Relaxed surfaces of Rb6Mg2O5 (P42/mnm)

Miller indices refer to the conventional cell with roughly a = 7.0 Å, c = 12.3 Å. A slab's termination, or an adsorbate's site, needn't be the most stable one. Unless it was free, the lattice is the bulk crystal's, which may come from another functional.

A (101) slab (8 Mg, 20 O and 24 Rb atoms), relaxed in r2SCAN with the first 24 atoms held:
52
Lattice="6.9287 0 0 0 14.3564 0 0 0 27.0857" pbc="T T F"
O 1.444 1.427 11.489
O 2.021 8.605 11.489
Mg 2.12 3.186 11.686
Mg 1.344 10.364 11.686
Rb 3.464 6.309 11.872
Rb 0 13.487 11.872
Rb 0 6.587 12.026
Rb 3.464 13.766 12.026
Rb 5.779 2.717 12.535
Rb 4.615 9.896 12.535
O 1.444 4.291 13.067
O 2.021 11.469 13.067
O 5.485 0.034 14.018
O 4.908 7.212 14.018
Rb 1.15 1.607 14.55
Rb 2.314 8.785 14.55
Rb 3.464 4.915 15.06
Rb 0 12.094 15.06
Rb 0 5.194 15.213
Rb 3.464 12.372 15.213
Mg 4.808 1.139 15.4
Mg 5.585 8.317 15.4
O 5.485 2.897 15.596
O 4.908 10.075 15.596
Rb 0.879 4.804 8.679
Rb 2.585 11.982 8.679
O 5.82 3.112 8.823
O 4.573 10.291 8.823
Rb 3.661 1.492 9.021
Rb 6.732 8.67 9.021
Rb 0.125 0.902 9.078
Rb 3.34 8.08 9.078
Mg 4.769 4.532 9.475
Mg 5.624 11.711 9.475
O 5.469 6.291 9.689
O 4.924 13.469 9.689
O 3.112 3.995 10.258
O 0.352 11.173 10.258
O 3.817 0.33 16.828
O 6.577 7.508 16.828
O 2.005 5.212 17.397
O 1.46 12.39 17.397
Mg 1.305 6.97 17.611
Mg 2.16 14.148 17.611
Rb 6.804 3.423 18.008
Rb 3.589 10.601 18.008
Rb 3.267 2.832 18.064
Rb 0.197 10.01 18.064
O 1.109 1.212 18.262
O 2.355 8.39 18.262
Rb 4.344 6.698 18.407
Rb 6.049 13.877 18.407

A (111) slab (12 Mg, 30 O and 36 Rb atoms), relaxed in r2SCAN with the first 26 atoms held:
78
Lattice="9.7987 0 0 4.8993 13.4945 0 0 0 28.8282" pbc="T T F"
Rb 6.526 11.716 12.515
O 9.799 11.716 12.515
Rb 13.071 11.716 12.515
Rb 4.899 4.67 13.282
Rb 4.899 0.854 13.541
Rb 7.349 7.897 13.656
Rb 12.248 7.897 13.656
Rb 9.799 1.447 13.772
O 4.899 9.451 13.824
O 2.857 2.556 14.204
O 6.941 2.556 14.204
Mg 9.799 11.026 14.286
O 9.799 9.155 14.584
Mg 1.901 4.079 14.798
Mg 7.898 4.079 14.798
O 9.799 4.079 14.798
O 4.899 12.498 15.011
Mg 4.899 10.627 15.309
O 2.857 5.602 15.391
O 6.941 5.602 15.391
Rb 9.799 6.712 15.823
O 9.799 12.202 15.771
Rb 2.45 0.261 15.939
Rb 7.349 0.261 15.939
Rb 4.899 7.304 16.054
Rb 4.899 3.489 16.313
O 9.799 0.035 8.049
Rb 7.743 13.272 8.082
Rb 11.854 13.272 8.082
Rb 9.799 2.664 8.82
Rb 9.799 6.325 8.992
Rb 7.288 9.731 9.113
Rb 12.31 9.731 9.113
Rb 4.899 3.356 9.163
O 9.799 11.174 9.23
Mg 4.899 12.783 9.777
O 1.983 4.31 9.909
O 7.815 4.31 9.909
O 4.899 0.756 10.229
O 4.899 10.927 10.201
Mg 3.016 5.84 10.361
Mg 6.783 5.84 10.361
O 4.899 5.651 10.636
O 7.681 7.489 10.691
O 11.916 7.489 10.691
Mg 9.799 12.391 10.699
O 9.799 0.476 11.269
Rb 4.899 8.449 11.292
Rb 2.458 2.008 11.382
Rb 7.341 2.008 11.382
Rb 9.799 9.058 11.475
Rb 9.799 4.907 11.889
Rb 8.001 10.202 16.967
Rb 11.596 10.202 16.967
O 4.899 9.906 17.072
Rb 9.799 3.397 17.771
Rb 4.899 12.535 18.085
Rb 2.569 5.955 18.246
Rb 7.23 5.955 18.246
Rb 9.799 13.09 18.442
O 9.799 6.964 18.771
O 2.226 0.483 18.93
O 7.572 0.483 18.93
O 4.899 2.473 18.95
Mg 4.899 9.15 18.893
O 4.899 7.239 18.95
Mg 3.035 2.181 19.283
Mg 6.764 2.181 19.283
O 9.799 10.441 19.356
Mg 9.799 8.628 19.483
O 1.926 3.642 19.762
O 7.873 3.642 19.762
O 4.899 10.619 20.103
Rb 9.799 1.503 20.518
Rb 4.899 4.859 20.483
Rb 7.283 11.64 20.572
Rb 12.314 11.64 20.572
Rb 9.799 5.106 20.869

A (110) slab (12 Mg, 30 O and 36 Rb atoms), relaxed in r2SCAN with the first 30 atoms held:
78
Lattice="9.7987 0 0 0 12.5737 0 0 0 30.324" pbc="T T F"
Rb 4.899 6.287 12.575
Mg 4.899 0 12.849
O 0 1.635 12.991
O 0 10.939 12.991
Rb 2.45 3.143 13.398
Rb 7.349 3.143 13.398
Rb 2.45 9.43 13.398
Rb 7.349 9.43 13.398
O 4.899 1.635 13.806
O 4.899 10.939 13.806
Mg 0 0 13.947
Rb 0 6.287 14.221
O 0 0 15.848
Rb 3.273 0 15.848
Rb 6.526 0 15.848
Rb 0 2.825 15.848
Rb 4.899 3.462 15.848
O 2.042 4.652 15.848
O 7.757 4.652 15.848
Mg 2.999 6.287 15.848
O 4.899 6.287 15.848
Mg 6.8 6.287 15.848
O 2.042 7.922 15.848
O 7.757 7.922 15.848
Rb 4.899 9.112 15.848
Rb 0 9.748 15.848
Rb 0 6.287 17.475
Mg 0 0 17.749
O 4.899 1.635 17.89
O 4.899 10.939 17.89
Mg 0 0 8.161
Rb 2.556 3.03 8.333
Rb 7.242 3.03 8.333
Rb 2.556 9.544 8.333
Rb 7.242 9.544 8.333
O 4.899 1.8 8.407
O 4.899 10.774 8.407
O 0 1.72 8.748
O 0 10.854 8.748
Mg 4.899 0 9.019
Rb 4.899 6.287 9.419
O 2.831 4.657 10.836
O 6.967 4.657 10.836
O 2.831 7.917 10.836
O 6.967 7.917 10.836
Rb 0 3.494 10.869
Rb 0 9.08 10.869
O 4.899 0 10.968
Rb 4.899 2.829 10.971
Mg 1.857 6.287 10.969
Mg 7.942 6.287 10.969
Rb 4.899 9.745 10.971
Rb 1.753 0 11.086
Rb 8.046 0 11.086
O 0 6.287 11.409
Rb 2.466 3.167 18.284
Rb 7.332 3.167 18.284
Rb 2.466 9.407 18.284
Rb 7.332 9.407 18.284
Mg 4.899 0 18.845
O 0 1.587 18.832
O 0 10.987 18.832
Rb 4.899 6.287 18.887
O 0 6.287 20.311
Rb 1.988 0 20.45
Rb 7.81 0 20.45
O 2.868 4.656 20.555
O 6.931 4.656 20.555
Mg 1.904 6.287 20.552
Mg 7.895 6.287 20.552
O 2.868 7.918 20.555
O 6.931 7.918 20.555
O 4.899 0 20.733
Rb 4.899 2.809 20.931
Rb 0 3.598 20.875
Rb 0 8.975 20.875
Rb 4.899 9.764 20.931
Rb 4.899 6.287 22.054

A (211) slab (16 Mg, 40 O and 48 Rb atoms), relaxed in r2SCAN with the first 46 atoms held:
104
Lattice="14.3564 0 0 6.6879 13.9752 0 0 0 27.4629" pbc="T T F"
O 11.949 3.585 11.459
Rb 11.603 6.47 11.475
Rb 7.769 13.458 11.475
Mg 6.53 3.464 11.644
Rb 4.704 6.337 11.551
Rb 15.226 13.325 11.551
O 7.635 1.929 11.741
Rb 4.951 0.496 12.221
O 14.813 2.215 12.242
O 7.178 5.153 12.227
O 13.9 8.091 12.212
Rb 9.405 9.81 12.233
O 17.7 12.14 12.227
O 6.721 8.377 12.713
Mg 7.827 6.841 12.811
Rb 9.653 3.969 12.903
Rb 5.818 10.956 12.903
Rb 2.753 3.835 12.979
O 16.763 6.72 12.995
Rb 13.275 10.823 12.979
Rb 12.129 1.073 13.232
O 9.585 7.006 13.496
Mg 15.005 7.226 13.485
Mg 17.052 11.784 13.978
O 8.115 12.005 13.967
Rb 13.24 3.963 14.231
Rb 8.259 1.2 14.484
Rb 4.425 8.188 14.484
O 15.293 12.29 14.468
Rb 1.36 1.067 14.56
Rb 11.882 8.054 14.56
O 10.979 10.634 14.75
Mg 9.874 12.169 14.652
O 10.556 2.821 15.221
Rb 6.061 4.54 15.242
O 14.356 6.87 15.236
Rb 8.295 9.201 15.23
O 10.522 13.858 15.236
O 18.157 10.92 15.25
O 3.378 3.106 15.722
Mg 4.483 1.571 15.819
Rb 16.831 5.686 15.912
Rb 12.997 12.674 15.912
O 13.419 1.45 16.003
Rb 9.931 5.553 15.988
Rb 6.097 12.54 15.988
Rb 12.928 0.041 8.118
Rb 12.412 4.956 8.331
Mg 17.242 8.424 8.318
Rb 15.304 12.048 8.341
Rb 4.022 4.61 8.523
Rb 8.259 11.438 8.582
O 8.124 8.715 8.67
O 15.87 9.503 8.785
Mg 9.993 8.69 8.897
O 10.917 7.032 8.967
O 3.944 7.108 8.98
Rb 8.227 6.179 9.104
Rb 5.997 1.001 9.296
O 17.321 13.675 9.36
O 14.661 3.978 9.472
Rb 13.193 9.197 9.615
O 10.658 10.322 9.611
Mg 11.327 12.061 9.863
Rb 2.324 2.108 9.954
Rb 5.972 9.174 9.967
O 20.166 12.168 9.973
O 10.223 13.613 9.969
Rb 9.991 2.188 10.073
O 13.172 12.342 10.212
Rb 15.495 6.377 10.347
Mg 18.376 12.565 10.502
O 4.791 3.304 10.829
Mg 13.771 3.226 10.992
Rb 16.399 9.502 11.481
Rb 15.658 9.508 15.982
Mg 11.598 1.809 16.471
O 6.221 1.731 16.634
Mg 13.681 6.446 16.961
Rb 16.562 12.634 17.116
O 4.528 6.669 17.251
Rb 15.378 2.847 17.389
Rb 8.688 2.928 17.509
O 7.477 5.398 17.493
O 11.89 6.842 17.49
Rb 11.728 9.837 17.496
Mg 6.374 6.95 17.6
Rb 18.863 9.814 17.848
O 7.043 8.689 17.852
O 10.707 1.057 17.991
O 14.735 5.336 18.103
Rb 5.016 4.034 18.167
Rb 9.474 12.832 18.359
O 13.757 11.903 18.483
O 6.783 11.978 18.496
Mg 7.707 10.321 18.566
O 16.187 9.507 18.678
O 9.576 10.296 18.792
Rb 6.99 0.425 18.94
Rb 9.441 7.573 18.881
Rb 12.957 0.079 19.132
Rb 16.753 6.962 19.122
Mg 14.815 10.587 19.145
Rb 12.441 4.995 19.345

A (101) slab (12 Mg, 30 O and 36 Rb atoms), relaxed in r2SCAN with the first 30 atoms held:
78
Lattice="6.9287 0 0 0 14.3564 0 0 0 33.154" pbc="T T F"
O 1.444 4.291 13.067
O 2.021 11.469 13.067
O 5.485 0.034 14.018
O 4.908 7.212 14.018
Rb 1.15 1.607 14.55
Rb 2.314 8.785 14.55
Rb 3.464 4.915 15.06
Rb 0 12.094 15.06
Rb 0 5.194 15.213
Rb 3.464 12.372 15.213
Mg 4.808 1.139 15.4
Mg 5.585 8.317 15.4
O 5.485 2.897 15.596
O 4.908 10.075 15.596
O 3.464 0.49 16.577
O 0 7.668 16.577
O 2.021 5.261 17.558
O 1.444 12.44 17.558
Mg 1.344 7.02 17.754
Mg 2.12 14.198 17.754
Rb 3.464 2.965 17.941
Rb 0 10.143 17.941
Rb 0 3.243 18.094
Rb 3.464 10.422 18.094
Rb 4.615 6.552 18.604
Rb 5.779 13.73 18.604
O 1.444 0.947 19.136
O 2.021 8.125 19.136
O 4.908 3.868 20.087
O 5.485 11.046 20.087
Rb 0.625 5.017 8.671
Rb 2.84 12.195 8.671
Rb 0.211 1.052 9.156
Rb 3.691 1.555 9.244
Rb 3.254 8.23 9.156
Rb 6.702 8.733 9.244
O 5.8 3.239 9.565
Mg 4.568 4.678 9.64
O 4.593 10.417 9.565
Mg 5.825 11.857 9.64
O 5.244 6.448 9.663
O 5.149 13.626 9.663
O 2.773 4.213 10.063
O 0.691 11.392 10.063
O 1.795 1.391 11.469
Mg 1.946 3.287 11.536
O 1.669 8.569 11.469
Mg 1.518 10.465 11.536
Rb 3.206 6.393 12
Rb 0.258 13.571 12
Rb 6.766 6.537 12.057
Rb 3.627 13.715 12.057
Rb 5.721 2.662 12.45
Rb 4.672 9.84 12.45
Rb 2.257 5.497 20.704
Rb 1.208 12.675 20.704
Rb 3.302 1.621 21.097
Rb 0.162 8.8 21.097
Rb 6.67 1.766 21.154
Rb 3.723 8.944 21.154
Mg 5.41 4.872 21.618
Mg 4.983 12.05 21.618
O 5.259 6.768 21.685
O 5.134 13.946 21.685
O 6.238 3.945 23.091
O 4.155 11.124 23.091
O 1.78 1.711 23.491
Mg 1.104 3.48 23.514
O 1.685 8.889 23.491
Mg 2.36 10.658 23.514
O 2.336 4.92 23.589
O 1.129 12.098 23.589
Rb 0.226 6.604 23.91
Rb 3.238 13.782 23.91
Rb 3.675 7.107 23.999
Rb 6.718 14.285 23.999
Rb 4.089 3.142 24.483
Rb 6.304 10.32 24.483

A (111) slab (20 Mg, 50 O and 60 Rb atoms), relaxed in r2SCAN with the first 52 atoms held:
130
Lattice="9.7987 0 0 4.8993 13.4945 0 0 0 37.9583" pbc="T T F"
O 9.799 9.155 14.584
Mg 1.901 4.079 14.798
Mg 7.898 4.079 14.798
O 9.799 4.079 14.798
O 4.899 12.498 15.011
Mg 4.899 10.627 15.309
O 2.857 5.602 15.391
O 6.941 5.602 15.391
Rb 9.799 6.712 15.823
O 9.799 12.202 15.771
Rb 2.45 0.261 15.939
Rb 7.349 0.261 15.939
Rb 4.899 7.304 16.054
Rb 4.899 3.489 16.313
O 4.899 9.937 17.08
Rb 8.172 9.937 17.08
Rb 11.425 9.937 17.08
Rb 9.799 2.891 17.847
Rb 4.899 12.569 18.106
Rb 2.45 6.119 18.221
Rb 7.349 6.119 18.221
Rb 9.799 13.162 18.337
O 9.799 7.672 18.389
O 2.042 0.777 18.769
O 7.757 0.777 18.769
Mg 4.899 9.247 18.851
O 4.899 7.376 19.149
Mg 2.999 2.3 19.363
O 4.899 2.3 19.363
Mg 6.8 2.3 19.363
O 9.799 10.719 19.576
Mg 9.799 8.848 19.874
O 2.042 3.824 19.956
O 7.757 3.824 19.956
O 4.899 10.423 20.336
Rb 4.899 4.933 20.388
Rb 7.349 11.977 20.504
Rb 12.248 11.977 20.504
Rb 9.799 5.526 20.619
Rb 9.799 1.71 20.878
Rb 3.273 8.158 21.645
Rb 6.526 8.158 21.645
O 9.799 8.158 21.645
Rb 4.899 1.112 22.412
Rb 9.799 10.791 22.671
Rb 2.45 4.34 22.786
Rb 7.349 4.34 22.786
Rb 4.899 11.384 22.902
O 4.899 5.894 22.954
O 7.757 12.493 23.334
O 11.841 12.493 23.334
Mg 9.799 7.468 23.416
O 9.799 0.051 8.077
Rb 7.735 13.297 8.058
Rb 11.862 13.297 8.058
Rb 9.799 2.681 8.844
Rb 9.799 6.346 9.012
Rb 7.286 9.765 9.126
Rb 12.311 9.765 9.126
Rb 4.899 3.377 9.168
O 9.799 11.202 9.19
Mg 4.899 12.805 9.811
O 1.985 4.322 9.938
O 7.814 4.322 9.938
O 4.899 0.791 10.179
O 4.899 10.95 10.239
Mg 3.018 5.853 10.386
Mg 6.78 5.853 10.386
O 4.899 5.659 10.688
O 7.676 7.507 10.694
O 11.921 7.507 10.694
Mg 9.799 12.428 10.651
O 9.799 0.504 11.298
Rb 4.899 8.467 11.297
Rb 2.456 2.003 11.391
Rb 7.343 2.003 11.391
Rb 9.799 9.08 11.471
Rb 9.799 4.905 11.9
O 9.799 11.766 12.462
Rb 6.523 11.725 12.572
Rb 13.075 11.725 12.572
Rb 4.899 4.634 13.305
Rb 4.899 0.867 13.569
Rb 7.34 7.885 13.646
Rb 12.257 7.885 13.646
Rb 9.799 1.438 13.821
O 4.899 9.419 13.853
O 2.843 2.529 14.237
O 6.956 2.529 14.237
Mg 9.799 11.039 14.256
Mg 1.898 0.552 23.837
Mg 7.901 0.552 23.837
O 9.799 0.598 23.753
O 9.799 5.618 23.829
O 4.899 8.931 24.171
O 2.812 2.088 24.447
O 6.986 2.088 24.447
Mg 4.899 7.049 24.449
O 9.799 8.667 24.897
Rb 9.799 3.144 25.024
Rb 7.372 10.277 25.132
Rb 12.225 10.277 25.132
Rb 4.899 3.732 25.165
Rb 9.799 13.477 25.44
Rb 8.012 6.656 26.071
Rb 11.585 6.656 26.071
O 4.899 6.316 26.204
Rb 4.899 13.376 26.88
Rb 4.899 8.949 27.21
Rb 2.566 2.403 27.358
Rb 7.233 2.403 27.358
Rb 9.799 9.508 27.59
O 9.799 3.372 27.946
Mg 4.899 5.563 28.019
O 9.799 12.404 28.046
O 4.899 3.649 28.068
O 7.127 10.41 28.084
O 12.47 10.41 28.084
Mg 7.937 12.113 28.404
Mg 11.66 12.113 28.404
O 9.799 6.867 28.494
Mg 9.799 5.055 28.618
O 1.928 0.088 28.851
O 7.871 0.088 28.851
O 4.899 7.026 29.236
Rb 4.899 1.299 29.596
Rb 4.899 11.422 29.623
Rb 7.281 8.053 29.702
Rb 12.316 8.053 29.702
Rb 9.799 1.522 30.01
